Relaxed structures from a DFT study of Ta on Si's site in SiC (P63mc)

They can include metastable forms and reference structures, such as a clean host or a free molecule. Learned potentials proposed many of the starting structures, and made any amorphous part.

A periodic cell (C48Si47Ta, charge -2, atomic moments summing to 0.7 μB), relaxed in r2SCAN:
96
Lattice="0 0 10.0772 9.2335 5.3309 0 0 10.6619 0" pbc="T T T"
Si 4.624 2.675 0.005
Si 3.087 5.34 0.005
Si 6.159 5.339 0.004
Si 1.533 7.987 0
Si 4.606 8.01 0.004
Si 3.063 10.669 0.003
Si 6.142 10.669 0.001
Si 9.228 10.655 0.004
Si 7.696 13.318 0.003
C 1.699 2.763 1.833
C 7.565 8.045 1.821
C 9.205 15.851 1.818
C 6.157 5.335 1.889
C 3.105 5.361 1.89
C 1.544 7.968 1.885
C 4.586 8.013 1.888
C 3.066 10.665 1.889
C 6.131 10.682 1.886
C 9.23 10.657 1.891
C 4.656 13.34 1.889
C 7.689 13.297 1.888
Si 1.564 4.48 2.507
Si 4.626 4.451 2.514
Si 3.076 7.118 2.518
Si 6.127 7.123 2.5
Si 1.523 9.748 2.505
Si 4.602 9.779 2.516
Si 7.665 9.775 2.508
Si 3.122 12.449 2.505
Si 6.16 12.435 2.519
Si 9.228 12.43 2.514
Si 7.686 15.076 2.499
Ta 0.048 1.797 2.621
C 3.086 1.787 4.41
C 1.548 4.449 4.415
C 7.707 4.45 4.41
C 4.628 4.452 4.41
C 0.003 7.109 4.409
C 3.084 7.112 4.411
C 6.16 7.123 4.409
C 1.541 9.77 4.407
C 4.613 9.783 4.411
C 7.687 9.781 4.41
C 6.16 12.447 4.411
C 0.006 1.793 4.677
Si 4.626 2.677 5.033
Si -0.001 5.329 5.031
Si 3.089 5.34 5.033
Si 6.172 5.346 5.032
Si 1.544 7.996 5.029
Si 4.62 8.004 5.03
Si 3.071 10.671 5.033
Si 6.154 10.672 5.029
Si 7.699 13.334 5.029
Si 0.009 0.006 5.071
Si 1.558 2.682 5.095
Si 7.697 8.009 5.075
C 4.619 2.673 6.922
C 3.081 5.337 6.921
C 6.152 5.334 6.921
C 1.537 7.988 6.917
C 4.606 8.003 6.919
C 3.07 10.665 6.923
C 6.143 10.671 6.917
C 9.227 10.661 6.921
C 7.689 13.323 6.918
C 1.558 2.682 6.973
C 7.664 8.017 6.962
C 9.23 15.966 6.959
Si 1.534 0.887 7.562
Si 3.095 3.569 7.566
Si 6.162 3.559 7.553
Si 1.538 6.215 7.554
Si 4.62 6.23 7.553
Si 7.691 6.225 7.553
Si 0.002 8.863 7.56
Si 3.068 8.889 7.553
Si 6.134 8.904 7.564
Si 9.226 8.89 7.567
Si 7.69 11.548 7.552
Si 4.61 11.558 7.554
C 3.103 3.573 9.443
C 1.542 6.21 9.45
C 4.622 6.233 9.449
C 7.688 6.222 9.443
C 0.002 8.851 9.434
C 3.064 8.892 9.449
C 6.123 8.91 9.437
C 7.69 11.543 9.447
C 1.529 0.892 9.455
C 9.23 8.884 9.46
C 4.606 11.564 9.45
C 6.165 14.22 9.451
Si 1.559 2.683 10.063
Si 7.66 8.002 10.065
Si 9.213 15.966 10.059

A periodic cell (C48Si47Ta, charge -2, atomic moments summing to 1.3 μB), relaxed in r2SCAN:
96
Lattice="0 0 10.0772 9.2335 5.3309 0 0 10.6619 0" pbc="T T T"
Si 4.633 2.684 0.006
Si 0.004 5.332 0.008
Si 3.094 5.349 0.007
Si 6.168 5.346 0.01
Si 1.543 7.995 0.002
Si 4.616 8.015 0.007
Si 3.071 10.676 0.006
Si 6.147 10.678 0.004
Si 7.702 13.33 0.006
C 1.705 2.771 1.832
C 7.544 8.069 1.826
C 9.214 15.834 1.822
C 6.157 5.339 1.898
C 3.102 5.367 1.89
C 1.545 7.971 1.887
C 4.583 8.018 1.89
C 3.065 10.676 1.895
C 6.131 10.69 1.889
C 9.231 10.658 1.896
C 4.654 13.34 1.888
C 7.691 13.299 1.89
Si 3.116 1.803 2.522
Si 1.571 4.474 2.519
Si 4.618 4.451 2.519
Si 3.076 7.121 2.518
Si 6.122 7.131 2.511
Si 1.53 9.743 2.518
Si 4.602 9.784 2.52
Si 7.658 9.787 2.518
Si 6.159 12.442 2.518
Si 9.229 12.434 2.521
Si 7.686 15.074 2.509
Ta 0.029 1.791 2.557
C 3.077 1.787 4.419
C 1.54 4.448 4.419
C 4.616 4.45 4.413
C 7.694 4.444 4.411
C 3.074 7.113 4.413
C 6.148 7.119 4.413
C 1.53 9.771 4.413
C 4.605 9.781 4.415
C 7.68 9.778 4.415
C 6.15 12.445 4.413
C 9.227 12.437 4.415
C 0 1.788 4.641
Si 4.616 2.675 5.041
Si 3.079 5.338 5.04
Si 6.161 5.343 5.036
Si 1.535 7.997 5.035
Si 4.612 8.004 5.038
Si 3.063 10.674 5.041
Si 6.147 10.669 5.037
Si 9.228 10.655 5.04
Si 7.69 13.332 5.037
Si 0.002 0.008 5.075
Si 1.54 2.673 5.085
Si 7.694 8.006 5.073
C 4.622 2.678 6.926
C 3.085 5.344 6.926
C 6.157 5.34 6.923
C 1.54 7.995 6.921
C 4.609 8.007 6.925
C 3.075 10.67 6.927
C 6.147 10.676 6.923
C 9.232 10.67 6.926
C 7.691 13.327 6.925
C 1.56 2.687 6.968
C 7.67 8.018 6.962
C -0.001 10.643 6.962
Si 1.538 0.898 7.563
Si 3.095 3.574 7.566
Si 6.162 3.565 7.555
Si 1.542 6.221 7.557
Si 4.623 6.233 7.556
Si 7.694 6.228 7.558
Si 0.001 8.872 7.561
Si 3.073 8.894 7.557
Si 6.139 8.906 7.563
Si 9.232 8.894 7.564
Si 4.611 11.564 7.557
Si 7.692 11.553 7.558
C 3.113 3.583 9.444
C 7.696 6.228 9.445
C 0.01 8.863 9.436
C 6.134 8.917 9.437
C 1.54 0.9 9.458
C 0.002 3.565 9.458
C 6.173 3.57 9.453
C 1.548 6.22 9.453
C 4.632 6.239 9.454
C 3.075 8.899 9.453
C 4.613 11.571 9.454
C 7.697 11.552 9.455
Si 1.565 2.693 10.061
Si 7.672 8.009 10.067
Si 9.225 15.979 10.061

A periodic cell (C48Si47Ta, atomic moments summing to 0.6 μB), relaxed in r2SCAN:
96
Lattice="0 0 10.0772 9.2335 5.3309 0 0 10.6619 0" pbc="T T T"
Si 6.159 5.332 0
Si 1.54 7.985 -0.001
Si 4.61 8.003 0
Si 3.074 10.662 0
Si 6.147 10.668 0
Si 9.232 10.658 0
Si 7.697 13.318 -0.001
C 1.679 2.745 1.811
C 7.576 8.072 1.844
C 0.007 10.522 1.842
C 0 5.328 1.89
C 3.1 5.346 1.882
C 6.161 5.333 1.889
C 1.551 7.962 1.885
C 4.595 8.006 1.887
C 3.076 10.663 1.89
C 6.132 10.69 1.886
C 4.642 13.339 1.882
C 7.693 13.304 1.887
Si 4.622 4.446 2.516
Si 1.565 4.476 2.511
Si -0.001 7.102 2.518
Si 3.082 7.106 2.518
Si 6.123 7.115 2.508
Si 1.556 9.726 2.517
Si 4.611 9.776 2.518
Si 7.662 9.812 2.517
Si 3.121 12.444 2.511
Si 6.156 12.444 2.518
Si 7.685 15.073 2.509
Ta 0.037 1.798 2.559
C 3.073 1.777 4.41
C 1.537 4.438 4.41
C 4.615 4.442 4.41
C 3.075 7.105 4.41
C 6.144 7.109 4.411
C 1.533 9.765 4.416
C 4.611 9.774 4.412
C 7.684 9.773 4.416
C 6.152 12.438 4.41
C 9.231 12.433 4.412
C 7.69 15.094 4.41
C 9.209 7.095 4.6
Si 4.619 2.667 5.034
Si 3.08 5.332 5.034
Si 6.155 5.33 5.035
Si 1.538 7.987 5.037
Si 4.607 7.997 5.036
Si 3.073 10.66 5.037
Si 6.147 10.666 5.037
Si 9.23 10.658 5.037
Si 7.691 13.319 5.036
Si 1.549 2.672 5.067
Si 7.659 8.002 5.079
Si 9.22 15.961 5.078
C 1.553 2.673 6.948
C -0.001 5.329 6.923
C 3.083 5.335 6.918
C 6.157 5.331 6.922
C 1.539 7.989 6.923
C 4.611 7.998 6.923
C 3.076 10.661 6.924
C 6.149 10.665 6.923
C 4.623 13.328 6.918
C 7.693 13.321 6.922
C 7.677 8.005 6.955
C -0.001 10.641 6.954
Si 3.096 3.564 7.549
Si 1.542 6.214 7.554
Si 4.62 6.223 7.554
Si 7.692 6.217 7.562
Si 0.002 8.864 7.561
Si 3.074 8.884 7.556
Si 6.14 8.896 7.561
Si 9.232 8.887 7.559
Si 1.541 11.547 7.559
Si 7.692 11.546 7.556
Si 4.614 11.554 7.554
Si 6.161 14.216 7.553
C 3.105 3.569 9.427
C 1.542 6.211 9.45
C 4.624 6.227 9.45
C 0.004 8.86 9.441
C 6.137 8.9 9.443
C 4.611 11.557 9.449
C 6.166 14.217 9.45
C 1.537 0.887 9.451
C 7.696 6.22 9.455
C 3.072 8.887 9.45
C 9.232 8.883 9.451
C 7.694 11.543 9.45
Si 1.568 2.682 10.027
Si 4.626 2.671 10.071
Si 3.088 5.336 10.07
Si 7.67 8.005 10.057
Si 9.229 15.967 10.055

A periodic cell (C48Si47Ta, atomic moments summing to 0.6 μB), relaxed in r2SCAN:
96
Lattice="0 0 10.0772 9.2335 5.3309 0 0 10.6619 0" pbc="T T T"
Si 1.562 2.683 0.019
Si -0.001 5.319 0.018
Si 3.076 5.319 0.022
Si 6.109 5.335 0.023
Si 1.569 7.936 0.025
Si 4.611 7.994 0.017
Si 7.661 8.045 0.024
Si 3.11 10.666 0.019
Si 6.149 10.659 0.022
Si 4.621 13.325 0.018
Si 7.68 13.279 0.023
C 1.537 2.656 1.908
C 3.073 5.321 1.908
C 6.144 5.325 1.913
C 1.54 7.985 1.913
C 4.613 7.989 1.905
C 7.689 7.997 1.913
C 3.074 10.658 1.908
C 6.149 10.655 1.908
C 9.229 10.655 1.905
C 4.614 13.321 1.905
C 7.688 13.314 1.913
C 9.212 15.976 1.992
Si 1.532 4.438 2.537
Si 4.607 4.434 2.54
Si 3.077 7.097 2.541
Si 6.149 7.102 2.54
Si 9.228 7.101 2.549
Si 1.534 9.766 2.549
Si 4.613 9.763 2.537
Si 7.688 9.771 2.541
Si 3.075 12.433 2.537
Si 6.147 12.428 2.54
Si 9.229 12.43 2.54
Si 7.678 15.09 2.561
C 1.532 4.44 4.427
C 4.607 4.432 4.431
C 3.079 7.097 4.43
C 6.152 7.1 4.433
C 9.227 7.106 4.449
C 1.538 9.762 4.449
C 4.615 9.763 4.427
C 7.69 9.773 4.431
C 3.072 12.431 4.431
C 6.145 12.429 4.431
C 9.228 12.433 4.433
C 7.677 15.09 4.456
Si 1.536 2.667 5.052
Si 3.074 5.323 5.054
Si 6.142 5.321 5.057
Si 1.542 7.982 5.053
Si 4.615 7.987 5.057
Si 7.688 7.999 5.053
Si 3.082 10.652 5.052
Si 6.151 10.655 5.054
Si 9.229 10.658 5.057
Si 4.611 13.319 5.057
Si 7.683 13.314 5.057
Si 9.226 15.984 5.076
C 1.54 2.677 6.929
C 3.076 5.324 6.939
C 6.138 5.322 6.937
C 1.548 7.978 6.934
C 4.615 7.99 6.945
C 7.687 8.006 6.933
C 3.093 10.65 6.929
C 6.153 10.656 6.939
C 9.231 10.657 6.945
C 4.615 13.322 6.945
C 7.682 13.309 6.938
C 0.001 10.658 7.002
Si 3.083 3.554 7.575
Si 1.542 6.204 7.576
Si 4.606 6.215 7.578
Si 7.65 6.24 7.558
Si 0 8.829 7.558
Si 3.078 8.878 7.573
Si 6.148 8.888 7.576
Si 9.232 8.88 7.572
Si 4.624 11.547 7.575
Si 7.689 11.536 7.578
Si 1.586 11.573 7.552
Si 6.157 14.212 7.574
C 7.525 6.334 9.419
C 0.019 8.674 9.419
C 1.685 11.63 9.403
C 0.001 3.547 9.469
C 3.098 3.564 9.47
C 1.553 6.177 9.471
C 4.585 6.22 9.473
C 3.076 8.882 9.469
C 6.13 8.912 9.47
C 7.684 11.515 9.473
C 4.64 11.556 9.47
C 6.167 14.218 9.47
Ta 9.195 15.966 9.965

A periodic cell (C92Si91Ta, charge +1), relaxed in r2SCAN:
184
Lattice="1.5389 7.9964 10.0772 10.7724 7.9964 0 -9.2335 10.6619 0" pbc="T T T"
Si -1.563 2.717 0.005
Si 1.563 2.718 0.005
Si -3.082 5.346 0.003
Si -0.001 5.341 0.002
Si 3.081 5.347 0.003
Si 6.146 5.327 0.002
Si -4.61 7.994 0.003
Si -1.538 7.999 0.001
Si 1.534 7.999 0.001
Si 4.6 7.998 0.003
Si 7.638 7.99 0.005
Si -6.098 10.657 0.006
Si -3.062 10.656 0.003
Si 0.003 10.659 0.001
Si 3.078 10.66 0
Si 6.15 10.665 0.002
Si -4.61 13.33 0.004
Si -1.547 13.312 0.003
Si 1.539 13.316 0.001
Si 4.627 13.315 0.003
Si -0.033 15.945 0.006
Si 3.111 15.946 0.006
C 1.541 2.668 1.889
C 0 5.334 1.891
C 3.077 5.334 1.892
C -4.614 7.996 1.89
C -1.538 7.998 1.89
C 1.538 7.998 1.891
C 4.613 7.997 1.891
C 7.689 7.995 1.889
C -6.151 10.66 1.89
C -3.075 10.66 1.89
C 0.002 10.662 1.89
C 3.079 10.662 1.889
C 6.158 10.662 1.889
C 9.231 10.666 1.889
C -4.617 13.326 1.89
C -1.542 13.323 1.89
C 1.539 13.325 1.888
C 4.621 13.324 1.89
C 7.695 13.331 1.89
C -3.082 15.99 1.889
C -0.004 15.986 1.89
C 3.081 15.986 1.89
C 1.538 18.656 1.979
Si 1.54 4.449 2.523
Si -1.541 4.452 2.524
Si -3.075 7.109 2.522
Si 0.001 7.112 2.522
Si 3.074 7.111 2.522
Si 6.145 7.103 2.523
Si -4.607 9.77 2.526
Si -1.537 9.774 2.52
Si 1.54 9.774 2.519
Si 4.617 9.775 2.519
Si 7.689 9.775 2.525
Si 10.772 9.803 2.545
Si -6.151 12.44 2.526
Si -3.078 12.435 2.523
Si -0.001 12.438 2.519
Si 3.08 12.438 2.519
Si 6.159 12.439 2.523
Si -4.62 15.103 2.522
Si -1.548 15.096 2.524
Si 1.538 15.096 2.524
Si 4.625 15.097 2.525
Si -0.028 17.752 2.544
Si 3.105 17.752 2.545
C 1.539 4.442 4.415
C 0.001 7.109 4.42
C 3.076 7.109 4.42
C -4.615 9.773 4.417
C -1.539 9.774 4.414
C 1.539 9.773 4.418
C 4.618 9.775 4.412
C 7.694 9.772 4.416
C -6.157 12.437 4.417
C -3.079 12.437 4.416
C -0.002 12.44 4.412
C 3.078 12.441 4.412
C 6.156 12.439 4.416
C 9.231 12.44 4.415
C -4.617 15.102 4.414
C -1.542 15.102 4.415
C 1.538 15.103 4.415
C 4.617 15.103 4.416
C 7.693 15.105 4.415
C -3.079 17.768 4.413
C -0.007 17.764 4.425
C 3.084 17.764 4.426
C 1.538 20.442 4.427
Si -0.003 5.329 5.032
Si -1.544 7.997 5.031
Si 1.539 7.998 5.042
Si 4.619 7.998 5.03
Si -3.077 10.662 5.04
Si -0.001 10.666 5.03
Si 3.08 10.667 5.029
Si 6.154 10.663 5.04
Si 9.228 10.665 5.044
Si -4.615 13.326 5.04
Si -1.54 13.326 5.038
Si 1.538 13.326 5.037
Si 4.617 13.327 5.039
Si 7.692 13.329 5.039
Si -6.153 15.991 5.032
Si -3.079 15.991 5.038
Si -0.003 15.986 5.044
Si 3.078 15.985 5.045
Si 6.154 15.992 5.04
Si -1.544 18.658 5.043
Si 1.539 18.656 5.04
Si 4.622 18.658 5.046
Si 3.081 21.326 5.046
C -3.078 10.662 6.929
C -0.004 10.673 6.918
C 3.082 10.674 6.918
C 6.158 10.663 6.929
C -4.614 13.325 6.928
C -1.54 13.331 6.927
C 1.538 13.327 6.926
C 4.617 13.332 6.927
C 7.694 13.328 6.928
C 10.765 13.318 6.919
C -6.147 15.983 6.919
C -3.078 15.993 6.926
C -0.001 15.991 6.928
C 3.077 15.99 6.929
C 6.151 15.993 6.927
C 9.221 15.99 6.919
C -4.604 18.656 6.918
C -1.537 18.656 6.928
C 1.539 18.656 6.926
C 4.618 18.657 6.93
C -0.003 21.321 6.929
C 3.079 21.322 6.931
C 1.539 7.996 6.966
Si -0.036 8.906 7.519
Si 3.115 8.906 7.518
Si 1.539 11.555 7.55
Si -7.694 16.839 7.52
Si -1.546 11.56 7.556
Si 4.624 11.56 7.556
Si 7.695 11.551 7.561
Si -3.078 14.218 7.559
Si 0 14.217 7.559
Si 3.077 14.216 7.559
Si 6.154 14.219 7.559
Si 9.23 14.214 7.552
Si -4.613 16.88 7.551
Si -1.538 16.88 7.559
Si 1.538 16.879 7.559
Si 4.613 16.88 7.56
Si 7.682 16.883 7.557
Si -3.067 19.549 7.558
Si 0.002 19.543 7.56
Si 3.078 19.542 7.561
Si 6.155 19.545 7.561
Si 1.535 22.201 7.558
Si 4.622 22.201 7.559
C 3.208 8.96 9.404
C 1.539 11.553 9.45
C 10.644 16.955 9.405
C 3.077 24.729 9.407
C -1.554 11.574 9.453
C 4.633 11.574 9.453
C -3.079 14.22 9.454
C 0 14.219 9.454
C 3.077 14.219 9.455
C 6.156 14.222 9.454
C 9.231 14.214 9.45
C -4.615 16.881 9.45
C -1.539 16.879 9.453
C 1.538 16.882 9.454
C 4.609 16.881 9.454
C 7.669 16.884 9.453
C -3.049 19.548 9.454
C 0.005 19.54 9.453
C 3.08 19.542 9.454
C 6.158 19.543 9.455
C -1.538 22.212 9.455
C 1.527 22.186 9.453
C 4.629 22.186 9.454
Ta 1.541 7.998 10.021

A periodic cell (C92Si91Ta, atomic moments summing to 0.6 μB), relaxed in r2SCAN:
184
Lattice="1.5389 7.9964 10.0772 10.7724 7.9964 0 -9.2335 10.6619 0" pbc="T T T"
Si -1.572 2.729 0.009
Si 1.568 2.692 0.003
Si 0.002 5.336 0.004
Si 3.086 5.345 0.004
Si 6.157 5.333 0.002
Si -3.087 5.355 0.004
Si -4.616 8 0.002
Si -1.538 7.997 0.003
Si 1.534 7.997 0.004
Si 4.599 8 0.006
Si 7.644 8.002 0.008
Si -6.113 10.674 0.004
Si -3.062 10.656 0.002
Si 0.005 10.658 0.004
Si 3.078 10.659 0.002
Si 6.154 10.664 0.002
Si -4.611 13.329 0
Si -1.545 13.31 0.003
Si 1.542 13.317 -0.001
Si 4.631 13.309 0.003
Si -0.012 15.947 0.008
Si 3.114 15.935 0.008
C 1.544 2.666 1.888
C 0.001 5.332 1.894
C 3.08 5.334 1.894
C -4.616 7.997 1.891
C -1.537 7.996 1.894
C 1.538 7.996 1.894
C 4.611 7.997 1.895
C 7.687 7.997 1.893
C -6.152 10.664 1.89
C -3.075 10.66 1.89
C 0.002 10.66 1.894
C 3.078 10.661 1.892
C 6.158 10.663 1.89
C 9.232 10.669 1.895
C -4.615 13.327 1.888
C -1.54 13.323 1.89
C 1.541 13.325 1.887
C 4.621 13.324 1.891
C 7.694 13.333 1.892
C -3.077 15.993 1.889
C -0.001 15.984 1.893
C 3.083 15.987 1.894
C 1.524 18.653 1.962
Si -1.541 4.447 2.526
Si 1.541 4.441 2.522
Si -3.078 7.11 2.524
Si 0.002 7.109 2.527
Si 3.074 7.109 2.528
Si 6.152 7.107 2.523
Si -4.614 9.773 2.523
Si -1.539 9.774 2.523
Si 1.54 9.77 2.526
Si 4.619 9.775 2.521
Si 7.694 9.774 2.525
Si 10.777 9.775 2.527
Si -6.154 12.438 2.521
Si -3.078 12.436 2.521
Si 0.001 12.439 2.519
Si 3.08 12.44 2.519
Si 6.158 12.439 2.524
Si -4.614 15.103 2.519
Si -1.541 15.099 2.523
Si 1.54 15.101 2.523
Si 4.621 15.101 2.525
Si -0.01 17.761 2.536
Si 3.08 17.772 2.524
C 1.539 4.44 4.415
C 0.001 7.109 4.427
C 3.074 7.108 4.427
C -4.617 9.774 4.417
C -1.539 9.774 4.416
C 1.539 9.772 4.426
C 4.618 9.775 4.414
C 7.694 9.77 4.419
C -6.158 12.437 4.416
C -3.078 12.436 4.415
C 0 12.443 4.412
C 3.078 12.443 4.411
C 6.157 12.438 4.418
C 9.23 12.44 4.417
C -4.615 15.1 4.411
C -1.542 15.102 4.416
C 1.537 15.105 4.417
C 4.618 15.104 4.418
C 7.692 15.106 4.416
C -3.08 17.767 4.412
C -0.016 17.76 4.432
C 3.08 17.764 4.421
C 1.535 20.441 4.424
Si -0.003 5.326 5.035
Si -1.545 7.997 5.036
Si 4.622 7.995 5.033
Si -3.078 10.662 5.042
Si -0.002 10.669 5.034
Si 3.08 10.67 5.033
Si 6.156 10.662 5.042
Si 9.231 10.662 5.043
Si -4.617 13.324 5.039
Si -1.54 13.328 5.038
Si 1.539 13.33 5.039
Si 4.617 13.329 5.039
Si 7.694 13.329 5.042
Si -6.151 15.985 5.033
Si -3.079 15.991 5.038
Si -0.005 15.989 5.046
Si 3.077 15.991 5.043
Si 6.153 15.994 5.041
Si -1.543 18.653 5.045
Si 1.534 18.654 5.035
Si 4.615 18.657 5.043
Si 3.076 21.322 5.044
Si 1.538 7.996 5.062
C -3.076 10.662 6.931
C -0.004 10.68 6.915
C 3.083 10.681 6.912
C 6.157 10.663 6.931
C -4.61 13.322 6.926
C -1.538 13.334 6.926
C 1.539 13.329 6.928
C 4.619 13.334 6.927
C 7.696 13.331 6.931
C 10.765 13.317 6.917
C -6.14 15.978 6.913
C -3.076 15.993 6.926
C 0.001 15.99 6.932
C 3.077 15.991 6.931
C 6.151 15.994 6.928
C 9.221 15.991 6.918
C -4.597 18.654 6.911
C -1.535 18.656 6.931
C 1.539 18.655 6.928
C 4.618 18.657 6.931
C -0.004 21.32 6.93
C 3.079 21.321 6.933
C 1.544 7.998 6.99
Si -0.042 8.914 7.537
Si 3.131 8.915 7.536
Si -7.689 16.827 7.537
Si -1.544 11.563 7.561
Si 1.541 11.554 7.555
Si 4.623 11.562 7.559
Si 7.696 11.552 7.562
Si -3.077 14.219 7.559
Si 0.001 14.217 7.562
Si 3.078 14.217 7.562
Si 6.157 14.22 7.561
Si 9.238 14.218 7.557
Si -4.613 16.881 7.554
Si -1.537 16.88 7.561
Si 1.538 16.879 7.562
Si 4.613 16.88 7.562
Si 7.685 16.882 7.562
Si -3.066 19.546 7.561
Si 0.002 19.543 7.561
Si 3.078 19.542 7.561
Si 6.156 19.544 7.561
Si 1.535 22.203 7.561
Si 4.625 22.2 7.561
C 3.232 8.969 9.391
C 10.593 17.008 9.398
C 3.101 24.669 9.397
C -1.563 11.594 9.455
C 1.542 11.553 9.453
C 4.635 11.58 9.453
C -3.082 14.226 9.454
C 0.002 14.219 9.457
C 3.08 14.219 9.458
C 6.161 14.226 9.456
C 9.244 14.22 9.452
C -4.614 16.886 9.452
C -1.537 16.878 9.456
C 1.537 16.88 9.458
C 4.605 16.88 9.457
C 7.66 16.883 9.457
C -3.04 19.546 9.454
C 0.008 19.537 9.456
C 3.08 19.539 9.456
C 6.159 19.537 9.456
C -1.534 22.214 9.456
C 1.525 22.18 9.455
C 4.641 22.17 9.454
Ta 1.488 7.978 9.928

A periodic cell (C48Si47Ta, charge +1), relaxed in HSE06:
96
Lattice="0 0 10.0772 9.2335 5.3309 0 0 10.6619 0" pbc="T T T"
Si 1.562 2.713 0.006
Si 4.618 2.667 0.001
Si 0.001 5.33 0.001
Si 3.079 5.332 0.004
Si 6.102 5.328 0.004
Si 1.571 7.952 0.005
Si 4.615 7.997 0.001
Si 7.671 8.046 0.005
Si 3.13 10.66 0.005
Si 6.157 10.662 0.003
Si 7.667 13.283 0.005
C 1.539 2.67 1.89
C 0 5.333 1.887
C 3.078 5.331 1.889
C 6.152 5.329 1.889
C 1.542 7.996 1.889
C 4.618 7.995 1.887
C 7.693 8 1.89
C 3.081 10.661 1.889
C 6.155 10.662 1.888
C 4.617 13.326 1.887
C 7.692 13.325 1.889
C 0 0.001 1.974
Si 3.079 1.779 2.522
Si 4.608 4.438 2.523
Si 7.668 4.427 2.547
Si 1.538 4.451 2.523
Si 0 7.105 2.523
Si 3.083 7.103 2.523
Si 6.152 7.108 2.522
Si 9.232 7.138 2.547
Si 1.563 9.76 2.547
Si 4.622 9.769 2.523
Si 7.693 9.781 2.523
Si 6.149 12.434 2.523
C 3.075 1.777 4.413
C 1.537 4.448 4.412
C 4.612 4.438 4.412
C 7.688 4.439 4.432
C 0 7.111 4.414
C 3.082 7.106 4.412
C 6.156 7.106 4.414
C 9.232 7.116 4.433
C 1.545 9.771 4.432
C 4.62 9.77 4.412
C 7.694 9.778 4.412
C 6.151 12.437 4.412
Si 0 0.001 5.043
Si 1.544 2.676 5.034
Si 3.078 5.331 5.035
Si 6.144 5.329 5.035
Si 1.546 7.988 5.035
Si 4.619 7.996 5.038
Si 7.688 8.007 5.035
Si 3.09 10.662 5.035
Si 6.155 10.662 5.036
Si 9.232 10.665 5.037
Si 4.616 13.326 5.037
Si 7.689 13.318 5.035
C 1.541 2.677 6.919
C 4.617 2.666 6.926
C 0 5.331 6.926
C 3.078 5.331 6.921
C 6.144 5.328 6.919
C 1.548 7.989 6.92
C 4.617 7.996 6.927
C 7.691 8.007 6.92
C 3.089 10.66 6.92
C 6.156 10.662 6.922
C 7.688 13.319 6.92
C 0 0 6.963
Si 1.574 0.909 7.521
Si 7.66 6.24 7.521
Si 0.002 8.845 7.52
Si 0 3.557 7.553
Si 3.084 3.56 7.553
Si 1.542 6.212 7.554
Si 4.609 6.221 7.554
Si 3.082 8.885 7.552
Si 6.151 8.892 7.555
Si 7.693 11.543 7.554
Si 4.626 11.553 7.553
Si 6.155 14.214 7.552
C 1.657 0.957 9.41
C 3.096 3.569 9.45
C 1.547 6.198 9.449
C 4.594 6.226 9.45
C 7.574 6.291 9.409
C 0.003 8.746 9.409
C 0.001 3.552 9.451
C 6.161 3.556 9.451
C 3.077 8.888 9.45
C 6.14 8.903 9.45
C 7.691 11.527 9.45
C 4.639 11.559 9.45
Ta -0.001 0 10.022

A periodic cell (C48Si47Ta, charge -1, net moment 2 μB), relaxed in HSE06:
96
Lattice="0 0 10.0772 9.2335 5.3309 0 0 10.6619 0" pbc="T T T"
Si 1.572 2.696 0.004
Si 3.077 5.329 0
Si 6.109 5.35 0.002
Si 1.547 7.949 0.004
Si 7.657 8.026 0.003
Si 3.122 10.675 0.004
Si 6.155 10.662 -0.001
Si 7.688 13.278 0.003
C 0 0 1.908
C 1.543 2.669 1.894
C 4.618 2.666 1.882
C 0 5.33 1.884
C 3.078 5.33 1.889
C 6.151 5.331 1.893
C 1.541 7.99 1.893
C 4.616 7.997 1.883
C 7.69 8.002 1.893
C 3.083 10.663 1.893
C 6.155 10.662 1.889
C 7.692 13.323 1.893
Si 3.078 1.777 2.517
Si 1.538 4.443 2.518
Si 4.615 4.441 2.517
Si 7.713 4.453 2.51
Si 3.079 7.106 2.517
Si 6.154 7.107 2.516
Si 9.23 7.086 2.506
Si 1.518 9.782 2.506
Si 4.617 9.772 2.518
Si 7.693 9.775 2.517
Si 6.154 12.438 2.517
Si 9.232 12.437 2.516
C 3.076 1.776 4.412
C 1.538 4.449 4.408
C 4.612 4.437 4.407
C 7.692 4.441 4.424
C 0 7.11 4.411
C 3.086 7.105 4.407
C 6.157 7.107 4.411
C 9.232 7.114 4.421
C 1.544 9.77 4.421
C 4.622 9.769 4.408
C 7.696 9.781 4.407
C 6.149 12.437 4.407
Si 1.536 2.672 5.029
Si 4.614 2.663 5.038
Si 0.001 5.335 5.037
Si 3.079 5.331 5.033
Si 6.152 5.325 5.029
Si 1.548 7.994 5.029
Si 4.621 7.994 5.037
Si 7.697 8.005 5.029
Si 3.082 10.655 5.029
Si 6.157 10.662 5.032
Si 7.688 13.326 5.029
Si 0.003 0.002 5.062
C 1.543 2.688 6.905
C 4.618 2.666 6.926
C -0.001 5.331 6.925
C 3.078 5.33 6.916
C 6.136 5.325 6.906
C 1.553 7.979 6.906
C 4.616 7.995 6.925
C 7.687 8.016 6.906
C 3.1 10.654 6.905
C 6.155 10.662 6.916
C 7.68 13.313 6.906
C 0.002 0.001 6.998
Si 1.597 0.921 7.543
Si 7.641 6.25 7.548
Si 0 8.823 7.548
Si 3.084 3.56 7.558
Si 6.163 3.557 7.556
Si 1.544 6.211 7.558
Si 4.609 6.219 7.558
Si 3.073 8.886 7.553
Si 6.151 8.892 7.558
Si 9.232 8.879 7.553
Si 7.691 11.543 7.557
Si 4.626 11.552 7.558
C 1.76 1.016 9.377
C 7.478 6.343 9.382
C 0 8.636 9.382
C 3.069 8.889 9.449
C 9.232 8.875 9.449
C 3.105 3.581 9.451
C 6.169 3.561 9.452
C 1.554 6.179 9.45
C 4.574 6.227 9.451
C 6.129 8.919 9.45
C 7.682 11.51 9.451
C 4.655 11.56 9.451
Ta 0.01 0.006 9.778
Si 4.626 2.671 10.069
Si -0.001 5.322 10.07
Si 4.609 8 10.069
